Relaxed structures from a DFT study of W on Al's site in ScAl7N8 (Cm)

They can include metastable forms and reference structures, such as a clean host or a free molecule. Learned potentials proposed many of the starting structures, and made any amorphous part.

A periodic cell (Al27N32Sc4W, charge -4, atomic moments summing to 0.6 μB), relaxed in r2SCAN:
64
Lattice="-5.0116 6.3218 5.4805 5.0116 6.3218 -5.4805 -5.0257 6.3218 -5.484" pbc="T T T"
Al 0.036 11.109 -8.217
N -0.597 9.463 -7.509
Al -2.469 9.517 -7.388
Al -2.501 12.666 -7.295
Al -2.67 15.786 -7.316
N -0.664 12.49 -7.185
N -2.812 9.598 -5.551
Sc -0.177 9.544 -5.511
N 1.902 9.519 -5.492
N -2.994 12.68 -5.439
Al -5.028 15.849 -5.421
N -3.108 15.788 -5.421
Sc -4.918 6.477 -5.267
Al -4.871 9.367 -5.147
N -0.56 7.793 -4.577
Al -2.517 7.883 -4.621
Al 2.307 7.917 -4.505
N -5.643 10.973 -4.512
Al -2.427 11.144 -4.516
Al -2.47 14.23 -4.514
N -5.595 14.313 -4.504
N -5.607 17.344 -4.484
N -0.569 11.231 -4.419
W -4.49 8.017 -2.844
Al -4.959 10.875 -2.781
N -3.046 4.691 -2.721
Al 0.036 4.683 -2.738
N 1.923 4.765 -2.741
N -2.525 7.92 -2.69
Al -0.201 7.876 -2.732
N 1.738 7.871 -2.675
N -3.028 11.126 -2.699
Al 0.013 11.153 -2.667
Al -4.957 14.213 -2.749
N -3.055 14.247 -2.697
N -0.603 6.221 -1.921
N -5.888 9.553 -1.909
Al -7.414 12.596 -1.879
N -5.513 12.606 -1.906
Al -2.417 3.148 -1.761
N -0.497 3.137 -1.751
Al -2.474 6.256 -1.804
Al -2.428 9.555 -1.759
N -0.508 9.558 -1.777
Al -2.478 12.684 -1.773
N -0.597 12.692 -1.819
Sc -4.957 9.369 -0.156
N -7.805 12.556 -0.085
N -3.001 6.312 0.047
Sc -0.019 6.292 0.007
Al -4.976 6.37 0.009
Al -5.065 12.579 -0.023
N -3.14 12.619 0.012
N -2.857 9.519 0.074
Al -7.435 11.032 0.924
N -0.932 1.683 0.98
Al -2.492 4.685 0.953
N -5.605 7.825 1.035
Al -2.441 7.922 0.952
N -5.566 11.061 0.972
Al -2.458 11.108 0.957
N -3.128 4.766 2.734
Al -4.982 7.897 2.803
N -3.058 7.886 2.757

A periodic cell (Al27N32Sc4W, charge -4, atomic moments summing to 2.1 μB), relaxed in r2SCAN:
64
Lattice="-5.0116 6.3218 5.4805 5.0116 6.3218 -5.4805 -5.0257 6.3218 -5.484" pbc="T T T"
Al 0.062 11.111 -8.218
N -0.597 9.473 -7.487
Al -2.469 9.507 -7.37
Al -2.499 12.669 -7.301
Al -2.71 15.792 -7.32
N -0.638 12.512 -7.204
Sc -0.156 9.537 -5.494
N 1.916 9.525 -5.494
N -2.886 9.571 -5.525
Sc -5.024 12.624 -5.467
N -2.972 12.679 -5.448
N -3.114 15.791 -5.42
Al -5.046 15.851 -5.426
Sc -4.923 6.483 -5.262
Al -4.921 9.402 -5.288
N -0.557 7.794 -4.58
Al -2.533 7.862 -4.554
Al 2.303 7.923 -4.502
N -5.616 10.968 -4.503
Al -2.438 11.137 -4.516
Al -2.461 14.235 -4.521
N -5.591 14.314 -4.489
N -5.6 17.351 -4.477
N -0.579 11.232 -4.432
W -4.58 8.014 -2.796
Al -4.962 10.922 -2.751
N -3.025 4.681 -2.718
Al 0.054 4.684 -2.749
N 1.941 4.756 -2.733
N -2.442 7.871 -2.672
Al -0.237 7.87 -2.721
N 1.733 7.866 -2.68
N -3.03 11.132 -2.713
Al -0.005 11.145 -2.67
Al -4.956 14.222 -2.739
N -3.052 14.244 -2.698
N -5.931 9.558 -1.956
N -0.568 6.193 -1.899
Al -7.428 12.601 -1.862
N -5.52 12.612 -1.892
Al -2.421 3.146 -1.769
N -0.493 3.132 -1.756
Al -2.452 6.255 -1.812
Al -2.501 9.499 -1.783
N -0.517 9.563 -1.774
Al -2.47 12.675 -1.78
N -0.593 12.698 -1.825
Sc -4.936 9.372 -0.206
N -7.822 12.563 -0.066
N -2.99 6.306 0.047
Al -4.961 6.37 0.009
Al -5.053 12.585 -0.01
N -3.121 12.619 0.012
N -2.842 9.514 0.088
Al -7.43 11.03 0.925
N -0.926 1.738 0.974
Al -2.479 4.689 0.962
N -5.594 7.834 1.021
Al -2.438 7.921 0.953
N -5.557 11.058 0.963
Al -2.449 11.095 0.958
N -3.139 4.78 2.733
Al -4.972 7.889 2.785
N -3.054 7.885 2.764

A periodic cell (Al27N32Sc4W, atomic moments summing to 2.4 μB), relaxed in r2SCAN:
64
Lattice="-5.0116 6.3218 5.4805 5.0116 6.3218 -5.4805 -5.0257 6.3218 -5.484" pbc="T T T"
Al 0.025 11.046 -8.206
N -0.651 9.495 -7.448
Al -2.519 9.465 -7.326
Al -2.442 12.62 -7.299
N -0.533 12.627 -7.297
Al -2.513 15.794 -7.325
W -0.032 6.469 -5.57
Al -4.997 9.448 -5.471
Sc 0.011 9.387 -5.517
N -3.05 9.463 -5.471
N 2.091 9.455 -5.483
N -2.949 12.623 -5.479
N -3.021 15.798 -5.466
Sc -5.022 12.627 -5.433
Al -4.977 15.805 -5.441
Al -2.448 11.049 -4.551
Al -2.532 7.907 -4.491
Al 2.573 7.9 -4.537
N -5.576 7.951 -4.493
N -5.615 10.918 -4.525
N -0.575 11.11 -4.514
Al -2.457 14.191 -4.549
N -5.599 14.332 -4.497
N -5.577 17.305 -4.496
N -0.688 7.872 -4.311
Al -4.975 10.97 -2.797
Al 0.02 11.044 -2.755
N -3.077 4.719 -2.709
Al 0.047 4.738 -2.681
N 1.945 4.741 -2.716
Al -5.001 7.891 -2.713
N -3.104 7.902 -2.684
N 1.948 7.87 -2.719
N -3.069 11.024 -2.733
N -3.054 14.225 -2.744
Al -4.967 14.255 -2.728
Al 0.045 7.879 -2.633
N -5.601 12.59 -2.053
N -0.614 6.298 -1.882
N -5.646 9.463 -1.937
Al -7.492 12.618 -1.895
Al -2.489 12.632 -1.864
N -0.608 12.618 -1.947
Al -2.429 3.138 -1.825
N -0.517 3.125 -1.82
Al -2.501 6.307 -1.819
Al -2.436 9.469 -1.804
N -0.522 9.483 -1.786
Al -4.976 6.286 0.027
N -3.024 6.304 0.03
Sc -5.018 9.466 0.012
N -2.946 9.477 0.016
Sc -9.977 12.623 -0.025
N -7.863 12.64 -0.021
N -2.954 12.605 0.012
Al -2.469 4.698 0.934
Al -2.454 7.907 0.944
N -5.591 7.781 0.975
Al -2.435 11.023 0.962
Al -7.475 11.052 0.969
N -5.603 11.101 1.066
N -3.092 4.719 2.742
Al -4.986 7.868 2.732
N -3.084 7.879 2.747

A periodic cell (Al27N32Sc4W, charge -2, atomic moments summing to 2.3 μB), relaxed in r2SCAN:
64
Lattice="-5.0116 6.3218 5.4805 5.0116 6.3218 -5.4805 -5.0257 6.3218 -5.484" pbc="T T T"
Al 0.004 11.09 -8.175
N -0.685 9.558 -7.44
Al -2.537 9.496 -7.31
Al -2.46 12.657 -7.269
N -0.553 12.657 -7.27
Al -2.537 15.816 -7.311
Sc -0.01 9.305 -5.507
N -3.043 9.469 -5.451
N 2.079 9.473 -5.454
N -3.043 15.845 -5.452
N 2.121 6.334 -5.42
Al -4.991 9.459 -5.43
N -2.954 12.657 -5.447
Al -4.992 15.856 -5.431
Sc -5.032 12.656 -5.309
Al -2.473 7.898 -4.473
Al 2.564 7.916 -4.504
N -5.576 7.962 -4.47
N -5.612 10.902 -4.479
Al -2.436 11.066 -4.545
N -0.568 11.124 -4.534
Al -2.435 14.248 -4.544
N -5.612 14.412 -4.481
N -5.576 17.353 -4.47
N -0.664 7.847 -4.276
Al -0.017 11.068 -2.765
N -3.109 4.757 -2.662
N 1.928 4.778 -2.684
Al -5.007 7.904 -2.693
N -3.109 7.913 -2.662
N 1.928 7.891 -2.684
Al -4.99 11.005 -2.683
N -3.054 11.038 -2.748
Al -4.99 14.311 -2.686
N -3.055 14.276 -2.748
Al 0.023 4.785 -2.619
Al 0.023 7.884 -2.621
N -5.722 12.659 -2.235
N -5.697 9.434 -1.959
N -0.637 12.657 -1.968
Al -7.546 12.657 -1.924
Al -2.439 3.17 -1.795
N -0.53 3.153 -1.768
Al -2.493 6.336 -1.776
N -0.608 6.336 -1.766
Al -2.439 9.501 -1.795
N -0.529 9.517 -1.769
Al -2.548 12.657 -1.823
W -5.025 12.655 -0.287
N -2.933 9.52 0.026
Sc -5.022 9.687 -0.026
N -7.886 12.656 -0.035
Al -4.984 6.334 0.051
N -3.023 6.335 0.069
N -5.58 7.866 0.947
Al -2.467 4.707 0.963
Al -2.468 7.964 0.962
Al -7.484 11.093 1.008
Al -2.447 11.075 0.976
N -5.676 11.142 1.208
Al -5.029 7.924 2.715
N -3.135 4.736 2.752
N -3.136 7.935 2.75
Sc -4.989 6.336 5.443

A periodic cell (Al27N32Sc4W, charge -3, atomic moments summing to 1.4 μB), relaxed in r2SCAN:
64
Lattice="-5.0116 6.3218 5.4805 5.0116 6.3218 -5.4805 -5.0257 6.3218 -5.484" pbc="T T T"
Al 0.018 11.095 -8.212
N -0.659 9.576 -7.487
Al -2.5 9.468 -7.327
Al -2.443 12.642 -7.274
N -0.538 12.642 -7.283
N 2.043 6.32 -5.479
Sc -0.044 9.232 -5.537
N 2.059 9.443 -5.477
N -3.03 9.454 -5.467
N -2.952 12.642 -5.453
N -3.03 15.83 -5.467
Al -4.983 9.414 -5.447
Al -4.983 15.869 -5.447
Sc -5.035 12.642 -5.261
Al -2.429 11.051 -4.557
N -0.564 11.105 -4.553
Al -2.429 14.233 -4.557
N -5.588 7.917 -4.501
Al -2.427 7.885 -4.504
Al 2.533 7.87 -4.541
N -5.621 10.85 -4.517
N -5.621 14.433 -4.517
N -5.588 17.367 -4.501
N -0.639 7.835 -4.207
N -3.05 11.02 -2.764
Al -0.004 11.053 -2.786
N -3.05 14.264 -2.763
N -3.095 4.749 -2.687
N 1.952 4.765 -2.685
Al -4.994 7.866 -2.732
N -3.095 7.891 -2.686
N 1.952 7.876 -2.684
Al -4.986 10.962 -2.719
Al -4.986 14.322 -2.719
Al 0.055 4.769 -2.58
Al 0.055 7.871 -2.58
N -5.657 12.642 -2.405
N -5.67 9.385 -2.008
Al -7.458 12.642 -1.953
N -0.632 12.642 -1.992
N -0.526 3.123 -1.776
Al -2.439 3.156 -1.808
Al -2.472 6.32 -1.792
Al -7.511 9.495 -1.846
Al -2.439 9.485 -1.808
N -0.526 9.518 -1.775
Al -2.544 12.642 -1.834
N -0.588 6.32 -1.728
W -5.314 12.643 -0.328
Sc -5.056 9.731 -0.057
Sc -9.946 12.642 -0.078
N -7.831 12.642 -0.052
Al -4.978 6.32 0.035
N -2.953 9.519 0.003
N -3.02 6.32 0.054
Al -2.474 4.674 0.938
N -5.575 7.857 0.927
Al -2.475 7.966 0.938
Al -2.478 11.092 0.939
Al -7.439 11.077 0.975
N -5.65 11.128 1.272
N -3.122 4.725 2.733
Al -5.015 7.909 2.694
N -3.122 7.916 2.733

A periodic cell (Al55N64Sc8W, charge +3), relaxed in r2SCAN:
128
Lattice="-10.0372 -6.3218 -0.0035 10.0372 -6.3218 0.0035 0.0141 -6.3218 10.9645" pbc="T T T"
N -2.96 -9.486 0.001
Al 0.033 -9.472 0.019
N 2.001 -9.472 0.019
W -5.056 -6.323 0.01
N -3.156 -6.321 0.022
N 2.094 -6.322 0.001
Al 5.072 -6.322 0.027
N 7.026 -6.322 0.019
N -2.96 -3.157 0.002
Al 0.033 -3.171 0.019
N 2.001 -3.172 0.019
Al -2.447 -11.063 0.953
N -0.555 -10.964 0.985
Al 2.437 -11.045 0.963
Al -2.43 -7.999 0.997
N -0.584 -7.98 0.983
Al -7.6 -7.921 0.959
Al 2.565 -7.874 0.959
Al 7.59 -7.903 0.956
N -5.615 -7.788 1.007
N 4.45 -7.801 0.996
N -5.615 -4.856 1.007
Al 2.565 -4.77 0.959
N 4.45 -4.842 0.996
N -0.584 -4.664 0.983
Al -2.43 -4.645 0.997
N -0.555 -1.678 0.985
Al -4.969 -11.094 2.754
N -3.064 -11.078 2.755
Al 0.023 -11.043 2.764
N 1.945 -11.047 2.764
Al -10.014 -7.922 2.76
N -8.093 -7.918 2.76
Al -4.961 -7.901 2.848
N -3.083 -7.891 2.756
Al 0.042 -7.915 2.757
N 1.945 -7.914 2.755
Al 5.069 -7.872 2.758
N 6.973 -7.888 2.759
N -3.083 -4.753 2.756
Al 0.042 -4.729 2.758
N 1.945 -4.73 2.755
Al 5.076 -11.065 2.851
N -0.623 -9.476 3.542
N -5.646 -6.322 3.53
N 4.397 -6.322 3.546
N -0.623 -3.168 3.541
Al 2.513 -6.322 3.646
Al -2.428 -12.644 3.663
N -0.511 -12.643 3.667
Al 2.497 -12.644 3.656
Al -7.462 -9.495 3.664
N -5.54 -9.491 3.657
Al -2.497 -9.497 3.656
Al 2.575 -9.47 3.667
N 4.498 -9.475 3.66
Al 7.54 -9.468 3.659
Al -2.422 -6.322 3.673
N -0.519 -6.322 3.661
N -2.948 -12.643 5.482
Al 0.046 -12.643 5.518
N 2.002 -12.643 5.502
Sc 5.004 -12.644 5.503
N -7.966 -9.48 5.479
Al -4.978 -9.482 5.511
N -3.03 -9.483 5.498
Sc 0 -9.484 5.483
N 2.072 -9.485 5.482
Al 5.059 -9.483 5.515
N 7.007 -9.482 5.501
Sc 10.037 -9.481 5.486
N -2.962 -6.322 5.478
Al 0.041 -6.322 5.513
N 1.993 -6.322 5.499
Sc 5.02 -6.322 5.476
Al -2.451 -14.212 6.408
Al 2.556 -14.24 6.432
Al -2.451 -11.075 6.409
Al 7.578 -11.08 6.428
Al -7.491 -11.047 6.412
Al 2.557 -11.047 6.431
Al -2.46 -7.885 6.424
Al 2.546 -7.918 6.415
N -0.575 -14.128 6.479
N -0.575 -11.158 6.479
N -5.605 -10.97 6.463
N 4.444 -10.963 6.48
N -5.593 -8.002 6.476
N 4.432 -7.995 6.466
N -0.578 -7.809 6.468
N -0.578 -4.834 6.468
N -3.08 -14.24 8.238
Al 0.046 -14.206 8.23
N 1.95 -14.204 8.246
N -8.089 -11.067 8.234
Al 0.046 -11.081 8.23
N 1.95 -11.083 8.245
Al 5.071 -11.062 8.229
Al -4.96 -10.961 8.173
N -3.08 -11.047 8.238
N 6.975 -11.047 8.245
Al 5.077 -8.004 8.177
Al -4.967 -7.904 8.225
N -3.063 -7.919 8.242
Al 0.028 -7.893 8.221
N 1.948 -7.899 8.238
Al 0.029 -4.75 8.221
Al -2.473 -12.643 9.024
N -0.628 -12.644 9.048
N -5.631 -9.473 9.044
N 4.406 -9.493 9.047
N -0.597 -6.322 9.03
Al -2.416 -15.813 9.135
N -0.508 -15.799 9.149
Al 2.512 -15.791 9.118
Al -7.549 -12.644 9.094
N -5.558 -12.643 9.132
Al 2.606 -12.643 9.138
Al 7.549 -12.644 9.122
Al -2.416 -9.473 9.135
N -0.508 -9.488 9.148
Al 2.512 -9.497 9.118
N 4.521 -12.644 9.152
Sc 5.033 -15.746 10.96
N -7.889 -12.644 10.96
Sc 0.059 -12.644 10.961
Sc 5.034 -9.541 10.96
Sc 0.006 -6.322 10.957

A periodic cell (Al55N64Sc8W, charge +1, atomic moments summing to 1.7 μB), relaxed in r2SCAN:
128
Lattice="-10.0372 -6.3218 -0.0035 10.0372 -6.3218 0.0035 0.0141 -6.3218 10.9645" pbc="T T T"
N -2.923 -9.495 0.001
Al 0.025 -9.472 0.022
N 1.978 -9.467 0.011
W -5.258 -6.318 0.006
N -3.067 -6.322 0.01
Al 5.066 -6.322 0.032
N 7.013 -6.322 0.019
Al 0.025 -3.172 0.022
N 1.978 -3.178 0.011
N -2.923 -3.149 0.001
Al -2.43 -11.066 0.942
Al -2.466 -7.915 0.944
Al 2.56 -7.878 0.948
Al 7.607 -7.901 0.946
Al 2.56 -4.766 0.949
Al -2.466 -4.729 0.944
N -0.537 -10.994 0.974
Al 2.519 -11.006 0.982
Al -7.52 -7.961 0.979
N -0.584 -7.989 0.989
N 4.444 -7.801 0.996
N 4.444 -4.844 0.996
N -0.584 -4.654 0.989
N -0.537 -1.649 0.973
N -5.628 -7.918 1.069
N -5.627 -4.725 1.07
N -3.056 -11.078 2.748
Al 0.043 -7.919 2.747
Al 0.043 -4.724 2.747
Al -4.966 -11.087 2.751
Al 5.092 -11.06 2.817
Al 0.034 -11.048 2.757
N 1.941 -11.049 2.773
Al -10.003 -7.918 2.753
N -8.097 -7.917 2.77
Al -4.946 -7.906 2.813
N -3.059 -7.888 2.76
N 1.953 -7.918 2.757
Al 5.071 -7.879 2.755
N 6.981 -7.888 2.752
N -3.059 -4.755 2.761
N 1.953 -4.727 2.757
N -0.613 -9.483 3.54
N -5.627 -6.322 3.54
N 4.407 -6.322 3.547
N -0.613 -3.161 3.54
Al 2.522 -12.643 3.65
Al -2.49 -9.488 3.64
Al 7.548 -9.478 3.644
Al 2.522 -6.322 3.641
Al -2.424 -12.644 3.656
N -0.509 -12.644 3.666
Al -7.447 -9.489 3.665
N -5.527 -9.494 3.674
Al 2.59 -9.477 3.669
N 4.51 -9.472 3.677
Al -2.42 -6.322 3.667
N -0.507 -6.322 3.663
N -2.935 -12.643 5.477
Al 0.059 -12.644 5.511
N 2.013 -12.644 5.502
Sc 5.023 -12.643 5.493
N -7.962 -9.479 5.48
Al -4.959 -9.479 5.507
N -3.007 -9.482 5.496
Sc 0.004 -9.482 5.48
N 2.075 -9.487 5.483
Al 5.078 -9.487 5.511
N 7.03 -9.483 5.5
N -2.942 -6.322 5.485
Al 0.054 -6.322 5.51
N 2.008 -6.322 5.498
Sc 5.03 -6.322 5.481
Sc 0.005 -3.162 5.48
Al -2.439 -14.207 6.419
Al 2.57 -14.24 6.431
Al -2.439 -11.08 6.42
Al 7.589 -11.079 6.432
Al -7.47 -11.042 6.414
N -5.589 -10.958 6.445
Al 2.57 -11.047 6.431
N 4.448 -8.008 6.447
Al -2.448 -7.886 6.429
Al 2.567 -7.924 6.417
N -0.559 -14.128 6.47
N -0.558 -11.159 6.469
N 4.457 -10.968 6.477
N -5.58 -7.998 6.473
N -0.567 -7.805 6.471
N -0.567 -4.838 6.471
N -3.054 -14.246 8.23
Al 0.05 -14.201 8.23
N 1.959 -14.207 8.241
Al -9.998 -11.075 8.223
N -8.09 -11.065 8.227
Al 0.049 -11.087 8.23
N 1.959 -11.081 8.241
Al 5.074 -11.052 8.232
N 6.982 -11.053 8.247
Al -4.945 -11.003 8.174
N -3.054 -11.042 8.23
Al 5.092 -7.964 8.176
Al -4.964 -7.914 8.229
N -3.055 -7.912 8.244
Al 0.039 -7.891 8.227
N 1.947 -7.902 8.23
Al -7.456 -12.644 9.046
N -5.543 -12.645 8.973
N -0.619 -12.644 9.031
N -5.622 -9.487 9.032
N 4.415 -9.479 9.036
Al -2.409 -15.807 9.134
N -0.5 -15.801 9.141
Al 2.526 -15.798 9.122
Al -2.504 -12.644 9.118
Al 2.602 -12.644 9.141
Al 7.561 -12.644 9.137
Al -2.409 -9.48 9.134
N -0.5 -9.487 9.141
Al 2.525 -9.491 9.122
N -0.583 -6.322 9.054
N 4.521 -12.644 9.151
Sc 5.07 -15.756 10.959
Sc -9.905 -12.644 10.95
N -7.739 -12.645 10.956
Sc 0.022 -12.644 10.96
N 2.09 -12.644 10.963
Sc 5.07 -9.533 10.96

A periodic cell (Al55N64Sc8W, charge -1, atomic moments summing to 1.6 μB), relaxed in r2SCAN:
128
Lattice="-10.0372 -6.3218 -0.0035 10.0372 -6.3218 0.0035 0.0141 -6.3218 10.9645" pbc="T T T"
N -2.935 -9.481 0.008
Al 0.029 -9.492 0.033
N 1.975 -9.501 0.016
Sc -0.056 -6.322 0.001
N 2.045 -6.322 0.006
Al 5.037 -6.322 0.035
N 6.999 -6.322 0.018
N -2.936 -3.163 0.009
Al 0.029 -3.151 0.033
N 1.975 -3.143 0.017
N -2.859 -6.322 0.055
Al -2.484 -11.049 0.941
Al 2.567 -7.9 0.933
Al 7.552 -7.917 0.945
Al 2.567 -4.744 0.933
Al 2.538 -11.085 0.983
N -0.589 -10.983 0.992
N -0.559 -8.015 1.005
Al -7.5 -7.88 0.98
Al -2.445 -7.928 0.967
N 4.451 -7.851 0.961
N 4.451 -4.792 0.96
Al -2.445 -4.715 0.967
N -0.558 -4.628 1.006
N -0.589 -1.66 0.992
N -5.671 -7.788 1.142
N -5.671 -4.853 1.143
Al -4.996 -11.065 2.724
Al 5.041 -7.9 2.728
N -3.083 -11.073 2.757
N 1.905 -11.059 2.785
Al 0.009 -11.05 2.759
N -8.133 -7.906 2.781
Al -4.987 -7.867 2.809
N -3.075 -7.886 2.776
Al 0.049 -7.925 2.753
N 1.955 -7.924 2.757
N 6.954 -7.892 2.761
Al -4.987 -4.776 2.811
N -3.074 -4.758 2.776
Al 0.05 -4.718 2.753
N 1.955 -4.72 2.758
Al 0.009 -1.593 2.759
N -0.633 -9.48 3.549
N 4.401 -6.322 3.528
N -0.633 -3.163 3.549
Al -2.515 -9.481 3.644
Al 7.523 -9.484 3.647
N -5.646 -6.322 3.636
Al 2.521 -6.322 3.631
Al -2.459 -12.644 3.655
N -0.546 -12.643 3.671
Al 2.508 -12.644 3.666
Al -7.453 -9.472 3.657
N -5.54 -9.485 3.681
Al 2.584 -9.493 3.661
N 4.497 -9.48 3.685
Al -2.425 -6.322 3.663
N -0.505 -6.322 3.664
N -2.964 -12.644 5.478
Al 0.03 -12.644 5.51
N 1.974 -12.644 5.515
Sc 5.037 -12.644 5.535
N -7.975 -9.474 5.477
Al -4.983 -9.47 5.505
N -3.029 -9.478 5.498
Sc -0.005 -9.484 5.479
N 2.062 -9.491 5.481
Al 5.055 -9.495 5.508
N 7.009 -9.488 5.502
Sc 10.032 -9.481 5.482
N -2.932 -6.322 5.488
Al 0.041 -6.322 5.511
N 1.999 -6.322 5.495
Sc 4.998 -6.322 5.48
Al -2.463 -14.21 6.415
Al 2.552 -14.236 6.436
Al -2.464 -11.077 6.415
Al 2.552 -11.051 6.436
Al 7.574 -11.076 6.434
Al -7.479 -11.037 6.414
N -5.601 -10.946 6.44
N 4.437 -8.019 6.443
Al -2.463 -7.89 6.431
Al 2.558 -7.929 6.418
N -0.583 -14.132 6.462
N -0.584 -11.155 6.462
N 4.434 -10.968 6.485
N -5.604 -7.997 6.482
N -0.584 -7.808 6.467
N -0.584 -4.835 6.466
N -3.063 -14.252 8.213
Al 0.025 -14.202 8.226
N 1.929 -14.207 8.241
N -8.131 -11.056 8.21
Al 0.026 -11.085 8.226
N 1.929 -11.081 8.24
Al 5.045 -11.053 8.25
N 6.962 -11.051 8.246
Al -4.974 -10.981 8.194
N -3.064 -11.036 8.214
Al 5.065 -7.985 8.198
Al -4.993 -7.912 8.247
N -3.076 -7.915 8.243
Al 0.012 -7.896 8.225
N 1.906 -7.911 8.213
Al 0.012 -4.748 8.225
N -5.673 -12.644 8.84
N -0.625 -12.644 9.01
N -5.671 -9.455 9.003
N 4.366 -9.511 9.006
N -0.619 -6.322 9.029
Al -2.435 -15.8 9.149
N -0.522 -15.801 9.146
Al 2.5 -15.801 9.123
Al -7.556 -12.644 9.059
Al -2.522 -12.644 9.128
Al 2.572 -12.644 9.148
N 4.493 -12.644 9.149
Al 7.528 -12.644 9.134
Al -2.436 -9.488 9.15
N -0.522 -9.486 9.147
Al 2.5 -9.488 9.123
W -4.984 -12.642 10.65
Sc -5.008 -15.646 10.948
N -7.922 -12.644 10.922
Sc -5.009 -9.641 10.949
Sc -10.02 -12.643 10.96

A periodic cell (Al55N64Sc8W, charge -3, atomic moments summing to 1.4 μB), relaxed in r2SCAN:
128
Lattice="-10.0372 -6.3218 -0.0035 10.0372 -6.3218 0.0035 0.0141 -6.3218 10.9645" pbc="T T T"
Al 0.006 -9.498 0.03
N 1.936 -9.501 0.01
Sc -4.954 -9.243 0.003
N 2.001 -6.322 0.004
Al 5.023 -6.322 0.043
N 6.998 -6.321 0.004
Sc -4.952 -3.402 0.003
Al 0.005 -3.145 0.03
N 1.936 -3.143 0.011
Al -2.477 -11.068 0.931
Al -2.482 -7.951 0.878
Al 2.549 -7.9 0.913
Al 7.561 -7.896 0.934
Al -2.482 -4.691 0.876
Al 2.549 -4.744 0.914
Al 2.47 -11.096 0.973
N -0.588 -10.994 1.011
N -0.562 -8.058 1.023
Al -7.567 -7.87 0.969
N 4.443 -7.86 0.96
N 4.443 -4.784 0.959
N -0.562 -4.586 1.022
N -0.588 -1.648 1.011
N -5.778 -7.781 1.141
N -5.778 -4.862 1.143
N -3.088 -11.074 2.747
N -3.096 -7.885 2.743
Al 0.048 -7.933 2.737
Al 5.03 -7.899 2.718
N -3.096 -4.759 2.742
Al 0.047 -4.711 2.737
Al 5.029 -4.746 2.718
N 1.879 -11.051 2.815
Al -0.003 -11.049 2.768
N -8.157 -7.914 2.811
Al -5.019 -7.87 2.781
N 1.956 -7.924 2.764
N 6.95 -7.892 2.751
Al 10.035 -7.916 2.771
Al -5.019 -4.774 2.781
N 1.956 -4.72 2.765
N 4.408 -6.322 3.545
Al -2.466 -12.644 3.646
Al -2.529 -9.469 3.625
N -0.648 -9.478 3.557
Al 7.509 -9.497 3.628
N -5.651 -6.322 3.638
Al -2.436 -6.322 3.625
Al 2.528 -6.322 3.63
N -0.647 -3.166 3.556
N -0.557 -12.644 3.675
Al 2.505 -12.643 3.659
Al -7.449 -9.477 3.658
N -5.539 -9.489 3.691
Al 2.588 -9.488 3.662
N 4.498 -9.476 3.695
N -0.507 -6.322 3.651
Sc -5.021 -12.644 5.498
N -2.945 -12.644 5.467
Al 0.044 -12.644 5.502
N 1.989 -12.644 5.52
Sc 5.041 -12.644 5.533
N -7.952 -9.49 5.489
Al -4.98 -9.489 5.522
N -3.028 -9.474 5.482
Sc 0.018 -9.47 5.465
N 2.085 -9.476 5.493
Al 5.057 -9.476 5.526
N 7.009 -9.492 5.485
N -2.929 -6.322 5.462
Al 0.046 -6.322 5.498
N 2.007 -6.322 5.498
Sc 0.018 -3.175 5.465
Al -2.447 -14.22 6.392
Al 2.57 -14.243 6.439
N -0.561 -14.146 6.433
Al -2.447 -11.068 6.393
N -0.561 -11.142 6.433
Al 7.575 -11.08 6.417
Al -7.45 -11.049 6.446
Al 2.57 -11.044 6.439
Al -2.462 -7.886 6.414
Al 2.587 -7.916 6.449
N -5.574 -10.963 6.485
N 4.446 -10.961 6.488
N -5.591 -8.004 6.485
N 4.463 -8.003 6.488
N -0.581 -7.804 6.455
N -0.581 -4.839 6.455
N -3.026 -14.258 8.176
Al 0.063 -14.217 8.204
N 1.961 -14.225 8.236
N -8.119 -11.071 8.226
Al 0.063 -11.071 8.203
N 1.961 -11.063 8.236
N 6.953 -11.053 8.218
N -3.026 -11.03 8.177
N -3.084 -7.912 8.215
Al 0.03 -7.886 8.216
N 1.918 -7.895 8.23
Al 0.03 -4.759 8.216
Al -4.949 -14.225 8.297
Al -4.948 -11.062 8.297
Al 5.037 -11.031 8.266
Al -5 -7.935 8.263
N -0.55 -12.644 8.921
N -5.641 -12.644 8.994
Al -2.448 -12.645 9.05
N -5.647 -9.486 9.038
N 4.389 -9.48 9.041
N -0.646 -6.322 8.991
Al -2.419 -15.807 9.12
N -0.506 -15.809 9.118
Al 2.523 -15.819 9.144
Al -7.483 -12.644 9.138
N 4.489 -12.644 9.149
Al 7.51 -12.644 9.11
Al -2.419 -9.48 9.119
N -0.506 -9.479 9.118
Al 2.522 -9.469 9.144
Al 2.554 -12.644 9.166
N -2.85 -15.88 10.927
N -8.048 -12.644 10.945
W -4.598 -12.642 10.916
N -2.466 -12.644 10.92
Sc 9.988 -12.643 10.947
N -2.848 -9.405 10.927
Sc -0.204 -12.644 10.955
